Relaxed structures from a DFT study of interstitial O at the Σ5 (210)[001] symmetric tilt grain boundary in fluorite NiSi2

They can include metastable forms and reference structures, such as a clean host or a free molecule. Learned potentials proposed many of the starting structures, and made any amorphous part.

A slab (Ni84OSi168), relaxed in r2SCAN with the first 42 atoms held:
253
Lattice="10.7722 0 0 5.3861 12.0437 0 0 0 38.74" pbc="T T F"
Si 4.012 5.509 17.195
Si 6.872 5.541 17.186
Si 9.374 5.605 17.165
Si 12.158 5.59 17.237
Si 12.091 11.531 17.195
Si 6.681 11.626 17.165
Si 9.465 11.612 17.237
Si 14.951 11.562 17.186
Ni 5.518 3.776 17.561
Ni 10.69 3.77 17.592
Ni 7.997 9.792 17.592
Ni 13.597 9.798 17.561
Si 9.658 1.778 18.172
Si 6.965 7.8 18.172
Si 6.601 1.78 18.279
Si 3.908 7.803 18.279
Si 2.777 2.06 18.673
Si 10.856 8.082 18.673
Si 12.164 4.05 19.293
Si 4.039 4.059 19.288
Ni 2.717 5.968 19.281
Si 9.471 10.072 19.293
Si 12.118 10.081 19.288
Ni 10.796 11.989 19.281
Si 9.286 4.133 19.361
Si 6.593 10.155 19.361
Si 6.804 3.947 19.474
Si 14.883 9.969 19.474
Ni 10.624 0.05 19.753
Ni 7.931 6.073 19.753
Si 1.223 1.742 20.458
Si 4.324 1.721 20.476
Ni 6.716 1.801 20.549
Si 9.167 1.834 20.487
Si 12.403 7.743 20.476
Ni 4.023 7.823 20.549
Si 9.302 7.764 20.458
Si 6.474 7.856 20.487
Ni 10.736 3.636 21.116
Ni 8.043 9.658 21.116
Ni 5.267 3.76 21.173
Ni 13.346 9.782 21.173
Si 9.474 1.721 6.474
Si 6.865 7.779 6.518
O 5.22 4.022 6.694
Si 9.254 8.017 6.74
Si 1.049 2.081 6.832
Ni 8.169 5.956 7.127
Ni 5.43 11.994 7.124
Si 9.718 4.123 7.46
Si 6.672 4.224 7.546
Si 7 10.186 7.478
Si 14.71 10.23 7.543
Si 12.197 10.212 7.62
Si 3.893 4.233 7.71
Ni 12.275 4.167 7.698
Ni 9.439 10.115 7.687
Ni 8.042 2.387 8.138
Ni 5.364 8.417 8.138
Ni 10.985 8.295 8.201
Ni 2.816 2.232 8.264
Si 12.231 6.406 8.549
Si 4.126 0.377 8.552
Si 6.695 0.519 8.564
Si 4.037 6.595 8.63
Si 6.715 6.581 8.744
Si 1.404 0.516 8.815
Si 9.409 0.573 8.768
Si 9.539 6.573 8.797
Ni 5.374 4.843 9.487
Ni 10.772 4.779 9.498
Ni 8.066 10.805 9.526
Ni 13.487 10.872 9.511
Si 9.485 9.026 9.83
Si 1.393 3.011 9.89
Si 6.723 3.006 9.879
Si 9.41 2.99 9.889
Si 4.056 9.043 9.902
Si 6.725 9.012 9.904
Si 4.106 2.959 9.96
Si 12.179 9.034 9.953
Ni 5.441 1.161 10.513
Ni 8.092 7.223 10.548
Ni 13.506 7.196 10.497
Ni 10.779 1.212 10.575
Si 12.169 5.427 11.145
Si 4.046 5.438 11.19
Si 6.749 5.442 11.173
Si 9.428 5.424 11.16
Si 12.13 11.45 11.185
Si 6.732 11.45 11.185
Si 9.471 11.454 11.154
Si 14.836 11.467 11.197
Ni 8.075 3.619 11.736
Ni 2.737 3.622 11.794
Ni 5.392 9.636 11.753
Ni 10.798 9.64 11.779
Si 1.364 1.843 12.326
Si 4.08 1.799 12.298
Si 6.752 1.8 12.301
Si 9.428 1.83 12.326
Si 4.054 7.826 12.295
Si 6.753 7.848 12.32
Si 12.149 7.825 12.284
Si 9.439 7.857 12.313
Ni 10.802 6.059 12.945
Ni 2.722 0.046 12.959
Ni 8.087 0.032 12.988
Ni 5.399 6.062 12.977
Si 6.736 4.252 13.521
Si 9.451 4.262 13.51
Si 6.764 10.283 13.518
Si 14.815 10.27 13.528
Si 4.061 4.25 13.588
Si 12.138 4.255 13.568
Si 9.446 10.278 13.564
Si 12.13 10.268 13.581
Ni 5.414 2.421 14.08
Ni 10.772 2.453 14.099
Ni 13.485 8.44 14.071
Ni 8.089 8.473 14.098
Si 1.377 0.693 14.747
Si 9.429 0.665 14.748
Si 6.738 6.69 14.743
Si 9.461 6.712 14.741
Si 6.755 0.646 14.761
Si 4.041 0.673 14.78
Si 4.062 6.67 14.755
Si 12.116 6.692 14.775
Ni 8.099 4.906 15.268
Ni 5.407 10.925 15.272
Ni 2.701 4.899 15.371
Ni 10.779 10.919 15.371
Si 4.079 3.054 15.942
Si 6.776 3.058 15.858
Si 9.42 3.1 15.859
Si 4.078 9.077 15.855
Si 6.731 9.118 15.857
Si 12.158 9.075 15.94
Si 12.104 3.088 15.955
Si 9.412 9.108 15.955
Ni 2.687 1.306 16.555
Ni 8.097 1.274 16.567
Ni 5.402 7.296 16.564
Ni 10.767 7.326 16.553
Si 12.157 5.449 21.507
Si 4.002 5.647 21.487
Si 9.464 11.471 21.507
Si 12.082 11.67 21.488
Si 9.383 5.471 21.586
Si 6.691 11.493 21.585
Si 6.712 5.463 21.666
Si 14.791 11.486 21.666
Ni 2.716 1.215 22.196
Ni 10.795 7.237 22.196
Ni 8.158 1.229 22.425
Ni 5.465 7.25 22.425
Si 1.356 3.011 22.842
Si 6.722 3.005 22.783
Si 9.435 9.033 22.842
Si 14.801 9.027 22.783
Si 4.016 3.032 22.877
Si 9.463 3.026 22.934
Si 6.771 9.048 22.934
Si 12.095 9.054 22.877
Ni 8.105 4.832 23.442
Ni 2.672 4.867 23.364
Ni 5.412 10.853 23.442
Ni 10.752 10.889 23.364
Si 1.389 0.596 24.016
Si 4.038 0.62 24.006
Si 9.468 6.618 24.016
Si 12.117 6.641 24.006
Si 6.737 0.591 24.079
Si 9.474 0.592 24.109
Si 4.044 6.613 24.079
Si 6.78 6.613 24.11
Ni 5.387 2.394 24.643
Ni 13.466 8.416 24.643
Ni 10.851 2.389 24.691
Ni 8.158 8.411 24.691
Si 4.049 4.213 25.195
Si 6.74 4.181 25.232
Si 9.461 4.191 25.241
Si 12.161 4.219 25.221
Si 6.768 10.213 25.241
Si 9.468 10.241 25.221
Si 12.128 10.235 25.195
Si 14.819 10.203 25.232
Ni 10.803 6.004 25.79
Ni 8.11 12.026 25.79
Ni 5.393 5.978 25.869
Ni 13.473 12 25.869
Si 4.073 1.769 26.446
Si 12.152 7.791 26.446
Si 1.395 1.757 26.468
Si 6.737 1.776 26.458
Si 9.444 1.756 26.452
Si 4.044 7.798 26.458
Si 6.751 7.778 26.452
Si 9.474 7.779 26.468
Ni 2.747 3.577 27.004
Ni 8.096 3.551 27.009
Ni 5.404 9.572 27.009
Ni 10.826 9.599 27.003
Si 9.424 5.381 27.587
Si 12.163 5.386 27.581
Si 6.731 11.403 27.587
Si 9.47 11.408 27.581
Si 6.749 5.339 27.678
Si 4.069 5.363 27.678
Si 12.148 11.384 27.678
Si 14.828 11.361 27.678
Ni 10.785 1.12 28.191
Ni 5.41 1.159 28.22
Ni 8.092 7.142 28.191
Ni 13.489 7.181 28.22
Si 1.338 2.936 28.802
Si 9.417 8.958 28.802
Si 4.052 2.944 28.889
Si 9.452 2.913 28.853
Si 6.759 8.934 28.853
Si 12.131 8.965 28.889
Si 6.771 2.967 28.961
Si 4.078 8.989 28.96
Ni 10.788 4.751 29.221
Ni 8.095 10.773 29.221
Ni 5.403 4.742 29.411
Ni 13.482 10.764 29.411
Si 3.986 0.49 29.996
Si 6.826 0.529 30.021
Si 12.064 6.512 29.996
Si 4.133 6.551 30.021
Si 9.499 0.49 30.105
Si 6.806 6.512 30.105
Si 1.239 0.382 30.212
Si 9.318 6.404 30.212
Ni 2.582 2.253 30.549
Ni 10.661 8.275 30.549
Ni 8.194 2.323 30.627
Ni 5.5 8.345 30.627
Si 9.597 4.099 31.179
Si 12.043 4.114 31.161
Si 6.904 10.122 31.179
Si 9.35 10.136 31.161
Si 4.048 4.04 31.254
Si 12.128 10.061 31.253
Ni 2.701 5.903 31.626
Ni 10.78 11.924 31.626
Si 6.529 1.871 32.075
Si 3.836 7.894 32.074
Si 4.157 1.775 32.236
Si 12.235 7.796 32.237

A slab (Ni84OSi168), relaxed in r2SCAN with the first 42 atoms held:
253
Lattice="10.7722 0 0 5.3861 12.0437 0 0 0 38.74" pbc="T T F"
Si 4.012 5.509 17.195
Si 6.872 5.541 17.186
Si 9.374 5.605 17.165
Si 12.158 5.59 17.237
Si 12.091 11.531 17.195
Si 6.681 11.626 17.165
Si 9.465 11.612 17.237
Si 14.951 11.562 17.186
Ni 5.518 3.776 17.561
Ni 10.69 3.77 17.592
Ni 7.997 9.792 17.592
Ni 13.597 9.798 17.561
Si 9.658 1.778 18.172
Si 6.965 7.8 18.172
Si 6.601 1.78 18.279
Si 3.908 7.803 18.279
Si 2.777 2.06 18.673
Si 10.856 8.082 18.673
Si 12.164 4.05 19.293
Si 4.039 4.059 19.288
Ni 2.717 5.968 19.281
Si 9.471 10.072 19.293
Si 12.118 10.081 19.288
Ni 10.796 11.989 19.281
Si 9.286 4.133 19.361
Si 6.593 10.155 19.361
Si 6.804 3.947 19.474
Si 14.883 9.969 19.474
Ni 10.624 0.05 19.753
Ni 7.931 6.073 19.753
Si 1.223 1.742 20.458
Si 4.324 1.721 20.476
Ni 6.716 1.801 20.549
Si 9.167 1.834 20.487
Si 12.403 7.743 20.476
Ni 4.023 7.823 20.549
Si 9.302 7.764 20.458
Si 6.474 7.856 20.487
Ni 10.736 3.636 21.116
Ni 8.043 9.658 21.116
Ni 5.267 3.76 21.173
Ni 13.346 9.782 21.173
Si 9.518 1.74 6.508
Si 6.821 7.76 6.506
Si 1.121 2.017 6.762
Si 9.195 8.045 6.766
Ni 8.137 5.955 7.136
Ni 5.445 11.975 7.136
Si 9.697 4.138 7.478
Si 6.624 4.197 7.548
Si 7.007 10.158 7.477
Si 14.701 10.219 7.547
Si 4.1 4.179 7.629
Si 12.178 10.201 7.63
Ni 12.171 4.111 7.697
Ni 9.485 10.137 7.699
Ni 8.036 2.372 8.142
Ni 5.342 8.394 8.142
Ni 2.887 2.255 8.202
Ni 10.965 8.276 8.202
Si 12.219 6.392 8.549
Si 4.14 0.372 8.55
Si 6.697 0.513 8.59
Si 4.003 6.534 8.589
Si 1.442 0.542 8.797
Si 9.408 0.558 8.764
Si 6.714 6.581 8.764
Si 9.52 6.564 8.797
Ni 5.393 4.84 9.512
Ni 10.762 4.783 9.516
Ni 8.069 10.805 9.515
Ni 13.472 10.863 9.512
Si 1.409 3.007 9.841
Si 9.488 9.029 9.842
Si 6.737 3.008 9.899
Si 9.412 2.985 9.894
Si 4.044 9.03 9.899
Si 6.718 9.007 9.893
Si 4.093 2.993 9.951
Si 12.172 9.014 9.951
Ni 5.423 1.17 10.507
Ni 13.502 7.191 10.507
Ni 10.792 1.211 10.557
Ni 8.099 7.233 10.557
Si 4.044 5.435 11.184
Si 6.76 5.443 11.184
Si 9.428 5.428 11.175
Si 12.16 5.431 11.155
Si 6.735 11.449 11.174
Si 9.467 11.452 11.154
Si 12.123 11.457 11.184
Si 14.839 11.465 11.184
Ni 8.085 3.613 11.746
Ni 5.392 9.635 11.746
Ni 2.723 3.622 11.784
Ni 10.802 9.644 11.784
Si 1.362 1.841 12.321
Si 4.071 1.804 12.291
Si 6.748 1.802 12.296
Si 9.443 1.828 12.322
Si 4.055 7.823 12.296
Si 6.75 7.85 12.322
Si 12.151 7.826 12.291
Si 9.441 7.862 12.321
Ni 2.72 0.043 12.957
Ni 8.092 0.037 12.977
Ni 5.399 6.059 12.977
Ni 10.799 6.065 12.957
Si 6.737 4.249 13.523
Si 9.454 4.261 13.516
Si 6.761 10.284 13.516
Si 14.816 10.271 13.523
Si 4.057 4.248 13.581
Si 12.136 4.256 13.565
Si 9.443 10.278 13.565
Si 12.137 10.271 13.581
Ni 5.41 2.419 14.076
Ni 10.777 2.452 14.102
Ni 13.489 8.441 14.076
Ni 8.084 8.475 14.102
Si 1.378 0.692 14.746
Si 9.43 0.667 14.745
Si 6.737 6.688 14.745
Si 9.457 6.714 14.747
Si 6.757 0.647 14.755
Si 4.04 0.673 14.777
Si 4.063 6.669 14.755
Si 12.119 6.695 14.778
Ni 8.098 4.905 15.27
Ni 5.405 10.927 15.271
Ni 2.702 4.898 15.369
Ni 10.781 10.92 15.369
Si 4.079 3.054 15.94
Si 6.773 3.057 15.856
Si 9.422 3.099 15.859
Si 4.08 9.079 15.856
Si 6.729 9.121 15.859
Si 12.159 9.076 15.94
Si 12.105 3.088 15.955
Si 9.412 9.11 15.955
Ni 2.688 1.305 16.555
Ni 8.096 1.273 16.565
Ni 5.403 7.296 16.565
Ni 10.767 7.328 16.555
Si 12.154 5.45 21.506
Si 4.002 5.648 21.487
Si 9.467 11.469 21.505
Si 12.08 11.669 21.485
Si 9.385 5.473 21.584
Si 6.689 11.492 21.585
Si 6.712 5.464 21.666
Si 14.792 11.485 21.667
Ni 2.717 1.213 22.194
Ni 10.794 7.24 22.2
Ni 8.157 1.227 22.426
Ni 5.465 7.252 22.424
Si 1.358 3.011 22.841
Si 6.723 3.006 22.778
Si 9.433 9.035 22.845
Si 14.8 9.027 22.784
Si 4.013 3.034 22.871
Si 9.462 3.027 22.932
Si 6.771 9.049 22.935
Si 12.097 9.056 22.879
Ni 8.106 4.835 23.44
Ni 2.672 4.87 23.359
Ni 5.411 10.851 23.444
Ni 10.751 10.89 23.367
Si 1.389 0.594 24.013
Si 4.035 0.62 24.008
Si 9.465 6.622 24.019
Si 12.118 6.644 24.009
Si 6.737 0.592 24.081
Si 9.473 0.59 24.112
Si 4.043 6.616 24.075
Si 6.781 6.617 24.108
Ni 5.384 2.401 24.634
Ni 13.468 8.417 24.647
Ni 10.853 2.388 24.685
Ni 8.153 8.416 24.698
Si 4.046 4.219 25.19
Si 6.737 4.186 25.223
Si 9.465 4.192 25.237
Si 12.157 4.223 25.213
Si 9.468 10.242 25.224
Si 12.13 10.235 25.199
Si 14.821 10.204 25.239
Si 6.758 10.216 25.251
Ni 10.804 6.008 25.791
Ni 8.102 12.027 25.795
Ni 5.392 5.984 25.862
Ni 13.476 12.001 25.878
Si 4.061 1.777 26.424
Si 6.737 1.777 26.439
Si 9.451 1.758 26.447
Si 1.391 1.762 26.467
Si 4.043 7.801 26.468
Si 6.745 7.785 26.459
Si 9.477 7.782 26.471
Si 12.155 7.791 26.452
Ni 8.098 3.549 26.997
Ni 2.737 3.588 26.994
Ni 5.396 9.581 27.034
Ni 10.831 9.6 27.012
Si 9.424 5.38 27.582
Si 12.156 5.387 27.589
Si 6.737 11.402 27.604
Si 9.469 11.404 27.571
Si 6.753 5.344 27.66
Si 4.066 5.37 27.668
Si 12.146 11.391 27.681
Si 14.818 11.369 27.7
Ni 10.788 1.124 28.192
Ni 5.394 1.17 28.187
Ni 8.093 7.142 28.191
Ni 13.488 7.182 28.234
Si 1.357 2.926 28.816
Si 9.426 8.947 28.809
Si 4.043 2.94 28.865
Si 9.437 2.897 28.857
Si 6.775 2.967 28.921
Si 6.766 8.939 28.863
Si 12.133 8.966 28.911
Si 4.065 9.004 28.99
Ni 10.774 4.729 29.22
Ni 8.12 10.775 29.236
Ni 5.408 4.733 29.39
Ni 13.456 10.785 29.437
Si 4.031 0.484 29.973
Si 6.753 0.554 29.992
Si 4.139 6.537 30.028
Si 12.079 6.476 30.005
Si 9.497 0.503 30.106
Si 6.803 6.504 30.101
Si 1.245 0.382 30.199
Si 9.315 6.39 30.208
Ni 2.618 2.258 30.586
Ni 8.138 2.317 30.628
Ni 10.669 8.24 30.551
Ni 5.504 8.331 30.63
Si 4.103 4.038 31.183
Si 9.566 4.091 31.177
Si 12.016 4.095 31.17
Si 6.911 10.113 31.194
Si 9.37 10.111 31.176
Si 12.098 10.031 31.296
Ni 2.723 5.841 31.632
Ni 10.767 11.928 31.683
Si 3.874 7.816 32.114
Si 6.512 1.854 32.151
O 5.096 2.985 32.222
Si 12.268 7.759 32.231
Si 3.927 1.498 32.316

A slab (Ni84OSi168), relaxed in r2SCAN with the first 42 atoms held:
253
Lattice="10.7722 0 0 5.3861 12.0437 0 0 0 38.74" pbc="T T F"
Si 4.012 5.509 17.195
Si 6.872 5.541 17.186
Si 9.374 5.605 17.165
Si 12.158 5.59 17.237
Si 12.091 11.531 17.195
Si 6.681 11.626 17.165
Si 9.465 11.612 17.237
Si 14.951 11.562 17.186
Ni 5.518 3.776 17.561
Ni 10.69 3.77 17.592
Ni 7.997 9.792 17.592
Ni 13.597 9.798 17.561
Si 9.658 1.778 18.172
Si 6.965 7.8 18.172
Si 6.601 1.78 18.279
Si 3.908 7.803 18.279
Si 2.777 2.06 18.673
Si 10.856 8.082 18.673
Si 12.164 4.05 19.293
Si 4.039 4.059 19.288
Ni 2.717 5.968 19.281
Si 9.471 10.072 19.293
Si 12.118 10.081 19.288
Ni 10.796 11.989 19.281
Si 9.286 4.133 19.361
Si 6.593 10.155 19.361
Si 6.804 3.947 19.474
Si 14.883 9.969 19.474
Ni 10.624 0.05 19.753
Ni 7.931 6.073 19.753
Si 1.223 1.742 20.458
Si 4.324 1.721 20.476
Ni 6.716 1.801 20.549
Si 9.167 1.834 20.487
Si 12.403 7.743 20.476
Ni 4.023 7.823 20.549
Si 9.302 7.764 20.458
Si 6.474 7.856 20.487
Ni 10.736 3.636 21.116
Ni 8.043 9.658 21.116
Ni 5.267 3.76 21.173
Ni 13.346 9.782 21.173
Si 9.516 1.741 6.509
Si 6.819 7.761 6.507
Si 1.12 2.018 6.763
Si 9.193 8.046 6.766
Ni 8.136 5.957 7.137
Ni 5.444 11.977 7.137
Si 9.696 4.139 7.479
Si 6.623 4.199 7.549
Si 7.006 10.159 7.478
Si 14.7 10.22 7.549
Si 4.099 4.18 7.63
Si 12.176 10.202 7.631
Ni 12.168 4.112 7.697
Ni 9.481 10.137 7.699
Ni 8.035 2.374 8.143
Ni 5.34 8.395 8.143
Ni 2.885 2.257 8.202
Ni 10.963 8.278 8.202
Si 12.217 6.395 8.55
Si 4.139 0.374 8.551
Si 6.695 0.515 8.59
Si 4.002 6.535 8.589
Si 1.441 0.543 8.798
Si 9.407 0.56 8.765
Si 6.713 6.583 8.765
Si 9.52 6.565 8.798
Ni 5.392 4.842 9.513
Ni 10.761 4.785 9.516
Ni 8.068 10.806 9.516
Ni 13.471 10.864 9.513
Si 1.407 3.009 9.841
Si 9.487 9.031 9.842
Si 6.736 3.009 9.9
Si 9.411 2.987 9.895
Si 4.043 9.031 9.9
Si 6.718 9.009 9.894
Si 4.092 2.994 9.952
Si 12.171 9.015 9.952
Ni 5.422 1.171 10.508
Ni 13.501 7.192 10.507
Ni 10.791 1.212 10.558
Ni 8.098 7.235 10.558
Si 4.043 5.436 11.184
Si 6.76 5.444 11.184
Si 9.427 5.429 11.175
Si 12.16 5.431 11.155
Si 6.734 11.451 11.175
Si 9.467 11.453 11.155
Si 12.122 11.458 11.185
Si 14.839 11.466 11.184
Ni 8.084 3.614 11.748
Ni 5.391 9.636 11.747
Ni 2.722 3.623 11.785
Ni 10.802 9.645 11.785
Si 1.362 1.841 12.322
Si 4.071 1.804 12.292
Si 6.747 1.802 12.296
Si 9.442 1.829 12.323
Si 4.054 7.824 12.296
Si 12.15 7.826 12.291
Si 6.749 7.851 12.323
Si 9.441 7.863 12.322
Ni 2.719 0.044 12.957
Ni 8.092 0.037 12.978
Ni 5.399 6.059 12.977
Ni 10.798 6.066 12.957
Si 6.736 4.25 13.523
Si 9.454 4.262 13.517
Si 6.761 10.284 13.517
Si 14.815 10.272 13.523
Si 4.057 4.248 13.581
Si 12.136 4.257 13.565
Si 9.443 10.279 13.565
Si 12.137 10.27 13.581
Ni 5.409 2.42 14.077
Ni 10.777 2.453 14.103
Ni 13.489 8.441 14.076
Ni 8.084 8.475 14.103
Si 1.378 0.692 14.747
Si 9.429 0.666 14.745
Si 6.736 6.688 14.745
Si 9.457 6.714 14.747
Si 6.756 0.647 14.755
Si 4.039 0.673 14.778
Si 4.063 6.669 14.755
Si 12.118 6.695 14.777
Ni 8.097 4.905 15.271
Ni 5.404 10.926 15.271
Ni 2.702 4.898 15.369
Ni 10.781 10.92 15.369
Si 4.079 3.054 15.94
Si 6.773 3.057 15.856
Si 9.421 3.099 15.859
Si 4.08 9.078 15.856
Si 6.728 9.12 15.859
Si 12.158 9.076 15.94
Si 12.106 3.088 15.955
Si 9.413 9.11 15.955
Ni 2.688 1.305 16.555
Ni 8.096 1.273 16.565
Ni 5.403 7.295 16.565
Ni 10.767 7.327 16.555
Si 12.155 5.45 21.509
Si 4.003 5.648 21.491
Si 9.464 11.472 21.501
Si 12.081 11.669 21.483
Si 9.383 5.472 21.584
Si 6.69 11.494 21.583
Si 6.711 5.465 21.664
Si 14.793 11.484 21.665
Ni 2.715 1.216 22.196
Ni 10.792 7.238 22.199
Ni 8.159 1.227 22.421
Ni 5.466 7.252 22.425
Si 1.357 3.013 22.84
Si 6.724 3.004 22.778
Si 14.801 9.026 22.782
Si 4.013 3.036 22.875
Si 9.461 3.027 22.93
Si 6.776 9.044 22.943
Si 9.432 9.03 22.852
Si 12.095 9.053 22.876
Ni 8.102 4.833 23.436
Ni 2.669 4.872 23.373
Ni 5.416 10.853 23.441
Ni 10.751 10.891 23.354
Si 1.389 0.597 24.016
Si 4.041 0.621 24.002
Si 9.467 6.614 24.022
Si 12.107 6.643 24.015
Si 6.736 0.591 24.072
Si 9.476 0.591 24.103
Si 4.048 6.616 24.081
Si 6.781 6.616 24.111
Ni 5.389 2.395 24.638
Ni 13.463 8.414 24.646
Ni 10.849 2.393 24.685
Ni 8.16 8.402 24.718
Si 4.058 4.217 25.191
Si 6.74 4.182 25.224
Si 9.455 4.192 25.234
Si 12.157 4.222 25.227
Si 6.77 10.214 25.242
Si 9.469 10.244 25.213
Si 12.124 10.236 25.187
Si 14.823 10.2 25.229
Ni 10.786 6.004 25.808
Ni 8.114 12.027 25.788
Ni 5.402 5.985 25.874
Ni 13.473 12.001 25.86
Si 4.083 1.767 26.444
Si 9.445 1.758 26.438
Si 12.143 7.791 26.445
Si 1.402 1.761 26.453
Si 6.739 1.778 26.452
Si 4.042 7.8 26.455
Si 6.767 7.768 26.488
Si 9.46 7.772 26.512
Ni 2.762 3.57 26.994
Ni 8.094 3.553 27
Ni 5.407 9.57 27.009
Ni 10.819 9.608 26.992
Si 9.423 5.361 27.617
Si 12.176 5.371 27.569
Si 6.737 11.406 27.582
Si 9.474 11.419 27.58
Si 6.748 5.335 27.681
Si 4.062 5.363 27.667
Si 12.152 11.388 27.668
Si 14.839 11.373 27.658
Ni 10.796 1.131 28.169
Ni 5.421 1.166 28.223
Ni 13.476 7.173 28.216
Ni 8.095 7.119 28.299
Si 1.364 2.923 28.805
Si 9.447 2.915 28.824
Si 9.423 8.989 28.806
Si 4.05 2.938 28.888
Si 4.065 8.99 28.936
Si 6.747 8.969 28.861
Si 12.147 8.987 28.859
Si 6.782 2.972 28.973
Ni 10.822 4.726 29.226
Ni 8.099 10.788 29.226
Ni 5.384 4.75 29.406
Ni 13.502 10.769 29.389
Si 4.005 0.492 30.006
Si 6.842 0.514 30.014
Si 12.054 6.514 30
Si 4.097 6.567 30.018
Si 9.522 0.471 30.083
Si 9.474 6.471 30.13
Si 6.662 6.562 30.066
Si 1.241 0.39 30.216
Ni 10.713 8.347 30.528
Ni 2.596 2.243 30.557
Ni 8.23 2.289 30.623
Ni 5.46 8.391 30.629
Si 9.663 3.973 31.193
Si 12.077 4.102 31.174
Si 6.901 10.145 31.195
Si 12.174 10.096 31.248
Si 9.358 10.154 31.176
Si 4.047 4.05 31.252
O 9.01 5.512 31.439
Ni 2.688 5.911 31.636
Ni 10.804 11.941 31.638
Si 6.543 1.902 32.037
Si 3.814 7.907 32.083
Si 4.184 1.794 32.244
Si 12.218 7.806 32.229
